Relaxed surfaces of AlNaHg2Te4 (I-42m)

Miller indices refer to the conventional cell with roughly a = 6.8 Å, c = 12.0 Å. A slab's termination, or an adsorbate's site, needn't be the most stable one. Unless it was free, the lattice is the bulk crystal's, which may come from another functional.

A (001) slab (3 Al, 6 Hg, 3 Na and 12 Te atoms), relaxed in r2SCAN+rVV10 with the first 12 atoms held:
24
Lattice="6.7568 0 0 0 6.7568 0 0 0 31.2982" pbc="T T F"
Te 4.916 1.841 11.939
Te 1.841 4.916 11.939
Na 0 0 13.384
Al 3.378 3.378 13.384
Te 1.841 1.841 14.829
Te 4.916 4.916 14.829
Hg 3.378 0 16.372
Hg 0 3.378 16.372
Te 5.219 1.538 17.914
Te 1.538 5.219 17.914
Al 0 0 19.359
Na 3.378 3.378 19.359
Al 0 0 7.014
Na 3.378 3.378 7.634
Te 1.468 1.468 8.81
Te 5.289 5.289 8.81
Hg 3.378 0 10.398
Hg 0 3.378 10.398
Te 1.504 1.504 20.83
Te 5.253 5.253 20.83
Hg 3.378 0 22.392
Hg 0 3.378 22.392
Te 4.369 2.388 23.856
Te 2.388 4.369 23.856
